Relaxed structures: Pd2Sn with Cu on 2 of 16 Pd sites

The cell and atoms relaxed within their starting symmetry. The learned potential PET-MAD chose the sites of any additives.

The crystal (Cu2Pd14Sn8), relaxed in r2SCAN:
{"group": "P-1", "cell": {"a": 7.051, "b": 7.098, "c": 9.269, "alpha": 108.42, "beta": 105.3, "gamma": 103.28}, "sites": [["Cu", "2i", 0.0489, 0.9964, 0.7851], ["Pd", "2i", 0.0015, 0.7075, 0.9386], ["Pd", "2i", 0.0637, 0.2386, 0.5471], ["Pd", "2i", 0.229, 0.8019, 0.2828], ["Pd", "2i", 0.2504, 0.7145, 0.7162], ["Pd", "2i", 0.4385, 0.263, 0.4474], ["Pd", "2i", 0.4552, 0.5074, 0.2055], ["Pd", "2i", 0.4976, 0.1822, 0.9383], ["Sn", "2i", 0.1711, 0.477, 0.3883], ["Sn", "2i", 0.211, 0.426, 0.8876], ["Sn", "2i", 0.2893, 0.0857, 0.1205], ["Sn", "2i", 0.3358, 0.0347, 0.6127]]}
